Relaxed structures: F-43m GaSb(111)A on P-421m AgYTe2(101)

8 cells of GaSb(111)A on 2 of AgYTe2(101), with [10-1] along [10-1]; the film is strained by −1.6% and −4.8% in the plane and +1.8% along its normal. The learned potential PET-MAD placed the film on the substrate, for up to three pairs of terminations. DFT then relaxed up to 6 Å on each side of the interface, with the rest of the substrate held and the rest of the film rigid, and the same atoms of each slab alone.

The interface (24 Ag, 56 Ga, 56 Sb, 48 Te and 24 Y atoms), relaxed in r2SCAN+rVV10:
208
Lattice="0 8.4987 0 -14.2488 0 0 0 0 60.48" pbc="T T F"
Te -12.956 3.073 6.609
Te -5.831 3.073 6.609
Te -12.048 7.253 6.761
Te -4.923 7.253 6.761
Ag -11.047 1.191 7.512
Ag -3.922 1.191 7.512
Y -14.126 0.557 7.858
Y -7.002 0.557 7.858
Y -10.968 4.742 8.118
Y -3.844 4.742 8.118
Ag -14.207 4.212 8.858
Ag -7.082 4.212 8.858
Te -8.607 6.606 8.881
Te -1.482 6.606 8.881
Te -9.211 2.32 9.16
Te -2.087 2.32 9.16
Te -12.785 0.536 10.536
Te -5.661 0.536 10.536
Te -12.141 4.627 10.841
Te -5.016 4.627 10.841
Ag -10.642 7.089 10.823
Ag -3.518 7.089 10.823
Y -7.124 6.608 11.585
Y 0 6.608 11.585
Y -10.687 2.118 11.956
Y -3.562 2.118 11.956
Ag -7.124 1.607 12.742
Ag 0 1.607 12.742
Te -8.566 4.106 12.788
Te -1.442 4.106 12.788
Te -9.245 8.175 13.065
Te -2.12 8.175 13.065
Te -12.807 6.524 14.36
Te -5.682 6.524 14.36
Te -12.129 2.094 14.638
Te -5.004 2.094 14.638
Ag -10.687 4.593 14.684
Ag -3.562 4.593 14.684
Y -7.124 4.082 15.47
Y 0 4.082 15.47
Y -10.687 8.09 15.84
Y -3.562 8.09 15.84
Ag -7.124 7.579 16.626
Ag 0 7.579 16.626
Te -8.566 1.58 16.672
Te -1.442 1.58 16.672
Te -9.245 5.649 16.95
Te -2.12 5.649 16.95
Te -12.807 3.997 18.245
Te -5.682 3.997 18.245
Te -12.129 8.066 18.522
Te -5.004 8.066 18.522
Ag -10.687 2.067 18.568
Ag -3.562 2.067 18.568
Y -7.124 1.556 19.354
Y 0 1.556 19.354
Y -10.687 5.564 19.725
Y -3.562 5.564 19.725
Ag -7.124 5.053 20.511
Ag 0 5.053 20.511
Te -8.566 7.552 20.557
Te -1.442 7.552 20.557
Te -9.245 3.122 20.834
Te -2.12 3.122 20.834
Te -12.807 1.471 22.129
Te -5.682 1.471 22.129
Te -12.129 5.54 22.407
Te -5.004 5.54 22.407
Ag -10.687 8.039 22.453
Ag -3.562 8.039 22.453
Y -7.124 7.528 23.239
Y 0 7.528 23.239
Y -10.637 3.045 23.548
Y -3.589 3.054 23.609
Ag -0.412 2.54 24.016
Ag -7.108 2.553 24.409
Te -8.568 5.058 24.538
Te -1.49 5.12 24.563
Te -2.158 0.544 24.742
Te -9.198 0.671 24.77
Te -12.548 2.736 25.844
Te -5.633 7.664 25.848
Te -12.462 7.437 25.935
Ag -3.781 5.488 26.132
Ag -10.859 5.169 26.161
Te -4.999 2.944 26.295
Y -6.996 5.114 27.146
Y -14.046 5.161 27.153
Y -10.605 1.03 27.511
Y -3.382 0.455 27.554
Te -1.755 3.086 28.534
Te -7.989 2.392 28.599
Te -9.07 6.939 28.582
Te -0.789 7.697 28.696
Ag -6.381 8.497 28.674
Ag -13.447 1.71 28.796
Sb -11.66 4.042 28.772
Sb -4.661 6.237 28.815
Ga -5.036 0.58 30.898
Ga -12.076 0.94 30.882
Ga -8.419 2.837 31.191
Ga -1.49 2.932 31.177
Ga -12.014 4.897 31.212
Ga -4.852 5.169 31.205
Ga -8.654 7.109 31.202
Ga -1.284 7.251 31.256
Sb -3.945 2.83 31.961
Sb -11.087 7.206 32.028
Sb -7.336 0.677 32.135
Sb -7.319 5.043 32.061
Sb -0.219 5.019 32.087
Sb -0.144 0.898 32.151
Sb -10.815 2.831 32.211
Sb -3.694 7.246 32.23
Ga -3.822 2.896 34.666
Ga -7.366 5.032 34.71
Ga -0.242 5.037 34.723
Ga -10.945 7.175 34.694
Ga -7.358 0.778 34.76
Ga -0.232 0.797 34.768
Ga -10.912 2.894 34.801
Ga -3.788 7.176 34.816
Sb -9.768 0.786 35.699
Sb -2.643 0.786 35.699
Sb -13.33 2.911 35.699
Sb -6.206 2.911 35.699
Sb -9.768 5.036 35.699
Sb -2.643 5.036 35.699
Sb -13.33 7.16 35.699
Sb -6.206 7.16 35.699
Ga -9.742 0.785 38.339
Ga -2.617 0.785 38.339
Ga -13.304 2.91 38.339
Ga -6.179 2.91 38.339
Ga -9.742 5.034 38.339
Ga -2.617 5.034 38.339
Ga -13.304 7.159 38.339
Ga -6.179 7.159 38.339
Sb -12.143 0.786 39.288
Sb -5.018 0.786 39.288
Sb -8.581 2.911 39.288
Sb -1.456 2.911 39.288
Sb -12.143 5.036 39.288
Sb -5.018 5.036 39.288
Sb -8.581 7.16 39.288
Sb -1.456 7.16 39.288
Ga -12.116 0.785 41.928
Ga -4.992 0.785 41.928
Ga -8.554 2.91 41.928
Ga -1.43 2.91 41.928
Ga -12.116 5.034 41.928
Ga -4.992 5.034 41.928
Ga -8.554 7.159 41.928
Ga -1.43 7.159 41.928
Sb -7.393 0.786 42.877
Sb -0.269 0.786 42.877
Sb -10.955 2.911 42.877
Sb -3.831 2.911 42.877
Sb -7.393 5.036 42.877
Sb -0.269 5.036 42.877
Sb -10.955 7.16 42.877
Sb -3.831 7.16 42.877
Ga -7.367 0.785 45.517
Ga -0.242 0.785 45.517
Ga -10.929 2.91 45.517
Ga -3.805 2.91 45.517
Ga -7.367 5.034 45.517
Ga -0.242 5.034 45.517
Ga -10.929 7.159 45.517
Ga -3.805 7.159 45.517
Sb -9.768 0.786 46.466
Sb -2.643 0.786 46.466
Sb -13.33 2.911 46.466
Sb -6.206 2.911 46.466
Sb -9.768 5.036 46.466
Sb -2.643 5.036 46.466
Sb -13.33 7.16 46.466
Sb -6.206 7.16 46.466
Ga -9.78 0.793 49.114
Ga -2.656 0.782 49.113
Ga -13.35 2.917 49.097
Ga -6.228 2.915 49.116
Ga -9.781 5.031 49.113
Ga -2.656 5.042 49.114
Ga -13.353 7.164 49.116
Ga -6.226 7.166 49.097
Sb -12.187 0.789 50.076
Sb -5.062 0.793 50.079
Sb -8.629 2.912 50.054
Sb -1.51 2.913 50.081
Sb -12.187 5.042 50.079
Sb -5.062 5.038 50.076
Sb -8.634 7.162 50.081
Sb -1.504 7.162 50.054
Ga -5.342 0.313 52.677
Ga -12.467 1.266 52.674
Ga -8.631 2.913 52.681
Ga -0.999 2.905 52.691
Ga -12.466 4.562 52.677
Ga -5.343 5.515 52.674
Ga -8.123 7.154 52.691
Ga -1.506 7.162 52.681
Sb -7.529 0.858 53.946
Sb -0.405 5.107 53.946
Sb -0.398 0.709 53.956
Sb -10.944 2.916 53.963
Sb -7.523 4.958 53.956
Sb -3.819 7.165 53.963

The strained slab of F-43m GaSb(111)A alone (56 Ga and 56 Sb atoms), relaxed in r2SCAN+rVV10:
112
Lattice="0 8.4987 0 -14.2488 0 0 0 0 38.4" pbc="T T F"
Sb -0.178 0.798 6.759
Sb -7.304 5.047 6.761
Ga -12.416 0.799 8.657
Ga -1.172 2.566 8.662
Ga -8.299 3.281 8.663
Ga -5.292 5.049 8.657
Ga -8.297 6.815 8.663
Ga -1.174 7.531 8.662
Ga -4.932 0.801 9.378
Ga -12.058 5.05 9.378
Sb -7.476 0.8 9.52
Sb -10.816 2.812 9.535
Sb -3.688 3.038 9.535
Sb -0.354 5.049 9.52
Sb -3.69 7.061 9.535
Sb -10.814 7.287 9.536
Sb -0.182 0.798 10.307
Sb -7.307 5.047 10.307
Ga -7.36 0.801 12.283
Ga -10.879 2.902 12.294
Ga -3.754 2.95 12.294
Ga -0.236 5.05 12.283
Ga -10.878 7.199 12.294
Ga -3.754 7.151 12.293
Ga -0.197 0.801 12.779
Ga -7.322 5.051 12.779
Sb -9.732 0.801 13.361
Sb -2.608 0.801 13.361
Sb -13.294 2.926 13.361
Sb -6.17 2.926 13.361
Sb -9.732 5.051 13.361
Sb -2.608 5.051 13.361
Sb -13.294 7.175 13.361
Sb -6.17 7.175 13.361
Ga -9.706 0.8 16.001
Ga -2.582 0.8 16.001
Ga -13.268 2.925 16.001
Ga -6.144 2.925 16.001
Ga -9.706 5.049 16.001
Ga -2.582 5.049 16.001
Ga -13.268 7.174 16.001
Ga -6.144 7.174 16.001
Sb -12.107 0.801 16.95
Sb -4.982 0.801 16.95
Sb -8.545 2.926 16.95
Sb -1.42 2.926 16.95
Sb -12.107 5.051 16.95
Sb -4.982 5.051 16.95
Sb -8.545 7.175 16.95
Sb -1.42 7.175 16.95
Ga -12.081 0.8 19.59
Ga -4.956 0.8 19.59
Ga -8.519 2.925 19.59
Ga -1.394 2.925 19.59
Ga -12.081 5.049 19.59
Ga -4.956 5.049 19.59
Ga -8.519 7.174 19.59
Ga -1.394 7.174 19.59
Sb -7.357 0.801 20.539
Sb -0.233 0.801 20.539
Sb -10.92 2.926 20.539
Sb -3.795 2.926 20.539
Sb -7.357 5.051 20.539
Sb -0.233 5.051 20.539
Sb -10.92 7.175 20.539
Sb -3.795 7.175 20.539
Ga -7.331 0.8 23.179
Ga -0.207 0.8 23.179
Ga -10.893 2.925 23.179
Ga -3.769 2.925 23.179
Ga -7.331 5.049 23.179
Ga -0.207 5.049 23.179
Ga -10.893 7.174 23.179
Ga -3.769 7.174 23.179
Sb -9.732 0.801 24.128
Sb -2.608 0.801 24.128
Sb -13.294 2.926 24.128
Sb -6.17 2.926 24.128
Sb -9.732 5.051 24.128
Sb -2.608 5.051 24.128
Sb -13.294 7.175 24.128
Sb -6.17 7.175 24.128
Ga -9.745 0.808 26.776
Ga -2.621 0.797 26.775
Ga -13.315 2.931 26.759
Ga -6.192 2.93 26.778
Ga -9.745 5.046 26.775
Ga -2.62 5.057 26.776
Ga -13.317 7.179 26.778
Ga -6.19 7.181 26.759
Sb -12.151 0.804 27.738
Sb -5.027 0.808 27.741
Sb -8.593 2.927 27.716
Sb -1.474 2.927 27.743
Sb -12.151 5.057 27.741
Sb -5.026 5.053 27.738
Sb -8.599 7.177 27.743
Sb -1.468 7.177 27.716
Ga -5.306 0.328 30.339
Ga -12.431 1.28 30.336
Ga -8.595 2.927 30.343
Ga -12.431 4.577 30.339
Ga -5.307 5.53 30.336
Ga -1.471 7.177 30.343
Ga -0.963 2.92 30.353
Ga -8.088 7.169 30.353
Sb -0.363 0.724 31.618
Sb -7.494 0.873 31.608
Sb -10.908 2.93 31.625
Sb -7.487 4.973 31.618
Sb -0.369 5.122 31.608
Sb -3.784 7.18 31.625

The interface (24 Ag, 56 Ga, 56 Sb, 48 Te and 24 Y atoms), relaxed in r2SCAN+rVV10:
208
Lattice="0 8.4987 0 -14.2488 0 0 0 0 61.44" pbc="T T F"
Te -12.956 3.073 6.799
Te -5.831 3.073 6.799
Te -12.048 7.253 6.951
Te -4.923 7.253 6.951
Ag -11.047 1.191 7.702
Ag -3.922 1.191 7.702
Y -14.126 0.557 8.048
Y -7.002 0.557 8.048
Y -10.968 4.742 8.308
Y -3.844 4.742 8.308
Ag -14.207 4.212 9.048
Ag -7.082 4.212 9.048
Te -8.607 6.606 9.07
Te -1.482 6.606 9.07
Te -9.211 2.32 9.35
Te -2.087 2.32 9.35
Te -12.785 0.536 10.726
Te -5.661 0.536 10.726
Te -12.141 4.627 11.031
Te -5.016 4.627 11.031
Ag -10.642 7.089 11.013
Ag -3.518 7.089 11.013
Y -7.124 6.608 11.775
Y 0 6.608 11.775
Y -10.687 2.118 12.146
Y -3.562 2.118 12.146
Ag -7.124 1.607 12.932
Ag 0 1.607 12.932
Te -8.566 4.106 12.978
Te -1.442 4.106 12.978
Te -9.245 8.175 13.255
Te -2.12 8.175 13.255
Te -12.807 6.524 14.55
Te -5.682 6.524 14.55
Te -12.129 2.094 14.828
Te -5.004 2.094 14.828
Ag -10.687 4.593 14.874
Ag -3.562 4.593 14.874
Y -7.124 4.082 15.66
Y 0 4.082 15.66
Y -10.687 8.09 16.03
Y -3.562 8.09 16.03
Ag -7.124 7.579 16.816
Ag 0 7.579 16.816
Te -8.566 1.58 16.862
Te -1.442 1.58 16.862
Te -9.245 5.649 17.14
Te -2.12 5.649 17.14
Te -12.807 3.997 18.435
Te -5.682 3.997 18.435
Te -12.129 8.066 18.712
Te -5.004 8.066 18.712
Ag -10.687 2.067 18.758
Ag -3.562 2.067 18.758
Y -7.124 1.556 19.544
Y 0 1.556 19.544
Y -10.687 5.564 19.915
Y -3.562 5.564 19.915
Ag -7.124 5.053 20.701
Ag 0 5.053 20.701
Te -8.566 7.552 20.747
Te -1.442 7.552 20.747
Te -9.245 3.122 21.024
Te -2.12 3.122 21.024
Te -12.807 1.471 22.319
Te -5.682 1.471 22.319
Te -12.129 5.54 22.597
Te -5.004 5.54 22.597
Ag -10.687 8.039 22.643
Ag -3.562 8.039 22.643
Y -7.124 7.528 23.429
Y 0 7.528 23.429
Y -10.689 2.987 23.797
Y -3.585 3.035 23.808
Te -8.526 4.987 24.513
Ag -7.132 2.435 24.61
Ag -14.22 2.506 24.597
Te -1.422 5.006 24.579
Te -9.264 0.559 24.944
Te -2.126 0.605 24.911
Te -12.699 7.442 26.072
Ag -10.704 5.442 26.302
Te -5.557 7.406 26.254
Te -12.109 3.011 26.486
Te -5.009 3.016 26.526
Ag -3.491 5.405 26.52
Y -14.214 5.041 27.177
Y -7.225 4.981 27.158
Y -3.423 0.638 27.698
Y -10.82 0.55 27.887
Ag -7.488 8.383 27.949
Te -8.46 2.409 28.412
Te -1.192 2.434 28.4
Ag -13.883 8.48 28.488
Te -9.368 6.444 28.603
Te -2.007 6.657 28.609
Ga -12.326 0.089 30.581
Ga -8.976 2.235 31.097
Ga -1.734 2.407 31.085
Ga -1.842 6.505 31.377
Ga -9.074 6.603 31.385
Sb -4.327 1.973 31.497
Sb -11.564 2.531 31.527
Ga -5.108 4.451 31.513
Sb -7.453 0.152 31.684
Sb -0.235 4.464 31.749
Sb -11.642 6.243 31.711
Sb -4.428 6.939 31.69
Sb -0.472 0.207 31.794
Sb -7.716 4.408 31.845
Ga -4.205 2.243 34.211
Ga -11.338 2.28 34.167
Ga -7.779 0.166 34.296
Ga -0.617 4.431 34.341
Ga -11.356 6.541 34.295
Ga -4.239 6.549 34.322
Ga -0.592 0.193 34.408
Ga -7.778 4.407 34.47
Sb -3.069 4.39 35.236
Sb -10.2 0.181 35.259
Sb -3.038 0.163 35.289
Sb -13.691 2.323 35.329
Sb -6.583 2.26 35.309
Sb -10.231 4.393 35.297
Sb -6.627 6.563 35.339
Sb -13.732 6.544 35.355
Ga -10.177 0.166 37.933
Ga -3.052 0.166 37.933
Ga -13.739 2.29 37.933
Ga -6.615 2.29 37.933
Ga -10.177 4.415 37.933
Ga -3.052 4.415 37.933
Ga -13.739 6.54 37.933
Ga -6.615 6.54 37.933
Sb -12.578 0.167 38.882
Sb -5.453 0.167 38.882
Sb -9.016 2.292 38.882
Sb -1.891 2.292 38.882
Sb -12.578 4.416 38.882
Sb -5.453 4.416 38.882
Sb -9.016 6.541 38.882
Sb -1.891 6.541 38.882
Ga -12.552 0.166 41.522
Ga -5.427 0.166 41.522
Ga -8.989 2.29 41.522
Ga -1.865 2.29 41.522
Ga -12.552 4.415 41.522
Ga -5.427 4.415 41.522
Ga -8.989 6.54 41.522
Ga -1.865 6.54 41.522
Sb -7.828 0.167 42.471
Sb -0.704 0.167 42.471
Sb -11.39 2.292 42.471
Sb -4.266 2.292 42.471
Sb -7.828 4.416 42.471
Sb -0.704 4.416 42.471
Sb -11.39 6.541 42.471
Sb -4.266 6.541 42.471
Ga -7.802 0.166 45.111
Ga -0.678 0.166 45.111
Ga -11.364 2.29 45.111
Ga -4.24 2.29 45.111
Ga -7.802 4.415 45.111
Ga -0.678 4.415 45.111
Ga -11.364 6.54 45.111
Ga -4.24 6.54 45.111
Sb -10.203 0.167 46.06
Sb -3.079 0.167 46.06
Sb -13.765 2.292 46.06
Sb -6.641 2.292 46.06
Sb -10.203 4.416 46.06
Sb -3.079 4.416 46.06
Sb -13.765 6.541 46.06
Sb -6.641 6.541 46.06
Ga -10.177 0.166 48.7
Ga -3.052 0.166 48.7
Ga -13.739 2.29 48.7
Ga -6.615 2.29 48.7
Ga -10.177 4.415 48.7
Ga -3.052 4.415 48.7
Ga -13.739 6.54 48.7
Ga -6.615 6.54 48.7
Sb -9.026 2.29 49.497
Sb -1.902 6.54 49.497
Sb -12.582 0.164 49.698
Sb -5.458 0.169 49.697
Sb -1.899 2.292 49.704
Sb -12.582 4.418 49.697
Sb -5.458 4.413 49.698
Sb -9.023 6.541 49.704
Ga -9.086 2.291 52.016
Ga -1.962 6.54 52.016
Ga -12.534 0.041 52.41
Ga -5.412 0.289 52.41
Ga -2.077 2.301 52.422
Ga -5.41 4.29 52.41
Ga -12.537 4.538 52.41
Ga -9.201 6.55 52.422
Sb -0.786 0.133 53.202
Sb -7.91 0.213 53.224
Sb -7.91 4.382 53.202
Sb -0.786 4.463 53.224
Sb -11.441 2.291 53.26
Sb -4.317 6.54 53.26
Sb -4.34 2.291 53.653
Sb -11.464 6.54 53.653
Ga -9.038 2.306 54.663
Ga -1.913 6.556 54.663

The strained slab of F-43m GaSb(111)A alone (56 Ga and 56 Sb atoms), relaxed in r2SCAN+rVV10:
112
Lattice="0 8.4987 0 -14.2488 0 0 0 0 38.4" pbc="T T F"
Ga -12.222 0.182 7.697
Sb -7.387 0.181 7.722
Sb -4.401 1.941 7.698
Ga -9.018 2.161 7.705
Ga -1.896 2.452 7.705
Sb -11.523 2.671 7.698
Ga -5.098 4.431 7.697
Sb -0.263 4.431 7.722
Sb -11.525 6.191 7.698
Ga -1.894 6.411 7.705
Ga -9.02 6.702 7.705
Sb -4.399 6.92 7.698
Sb -0.59 0.183 7.826
Sb -7.714 4.432 7.826
Ga -7.751 0.184 10.387
Ga -11.325 2.322 10.372
Ga -4.2 2.294 10.373
Ga -0.626 4.433 10.387
Ga -11.325 6.544 10.373
Ga -4.2 6.572 10.372
Ga -0.624 0.184 10.501
Ga -7.749 4.433 10.501
Sb -10.168 0.184 11.346
Sb -3.043 4.433 11.346
Sb -3.05 0.183 11.391
Sb -13.712 2.326 11.396
Sb -6.588 2.291 11.396
Sb -10.174 4.433 11.391
Sb -13.712 6.54 11.396
Sb -6.588 6.575 11.396
Ga -10.172 0.183 14.016
Ga -3.047 0.183 14.016
Ga -13.734 2.308 14.016
Ga -6.609 2.308 14.016
Ga -10.172 4.433 14.016
Ga -3.047 4.433 14.016
Ga -13.734 6.558 14.016
Ga -6.609 6.558 14.016
Sb -12.573 0.185 14.965
Sb -5.448 0.185 14.965
Sb -9.01 2.31 14.965
Sb -1.886 2.31 14.965
Sb -12.573 4.434 14.965
Sb -5.448 4.434 14.965
Sb -9.01 6.559 14.965
Sb -1.886 6.559 14.965
Ga -12.546 0.183 17.605
Ga -5.422 0.183 17.605
Ga -8.984 2.308 17.605
Ga -1.86 2.308 17.605
Ga -12.546 4.433 17.605
Ga -5.422 4.433 17.605
Ga -8.984 6.558 17.605
Ga -1.86 6.558 17.605
Sb -7.823 0.185 18.554
Sb -0.699 0.185 18.554
Sb -11.385 2.31 18.554
Sb -4.261 2.31 18.554
Sb -7.823 4.434 18.554
Sb -0.699 4.434 18.554
Sb -11.385 6.559 18.554
Sb -4.261 6.559 18.554
Ga -7.797 0.183 21.194
Ga -0.672 0.183 21.194
Ga -11.359 2.308 21.194
Ga -4.235 2.308 21.194
Ga -7.797 4.433 21.194
Ga -0.672 4.433 21.194
Ga -11.359 6.558 21.194
Ga -4.235 6.558 21.194
Sb -10.198 0.185 22.143
Sb -3.073 0.185 22.143
Sb -13.76 2.31 22.143
Sb -6.636 2.31 22.143
Sb -10.198 4.434 22.143
Sb -3.073 4.434 22.143
Sb -13.76 6.559 22.143
Sb -6.636 6.559 22.143
Ga -10.172 0.183 24.783
Ga -3.047 0.183 24.783
Ga -13.734 2.308 24.783
Ga -6.609 2.308 24.783
Ga -10.172 4.433 24.783
Ga -3.047 4.433 24.783
Ga -13.734 6.558 24.783
Ga -6.609 6.558 24.783
Sb -9.021 2.308 25.58
Sb -1.896 6.558 25.58
Sb -12.577 0.182 25.78
Sb -5.453 0.187 25.78
Sb -1.894 2.31 25.787
Sb -12.577 4.436 25.78
Sb -5.452 4.431 25.78
Sb -9.018 6.559 25.787
Ga -9.081 2.309 28.099
Ga -1.957 6.558 28.099
Ga -12.529 0.059 28.493
Ga -5.407 0.307 28.493
Ga -2.071 2.319 28.505
Ga -5.404 4.308 28.493
Ga -12.531 4.556 28.493
Ga -9.196 6.568 28.505
Sb -7.905 0.231 29.307
Sb -0.781 0.151 29.285
Sb -11.436 2.308 29.343
Sb -7.905 4.4 29.285
Sb -0.78 4.481 29.307
Sb -4.312 6.558 29.343
Sb -4.334 2.309 29.736
Sb -11.459 6.558 29.736
Ga -9.033 2.324 30.746
Ga -1.908 6.574 30.746
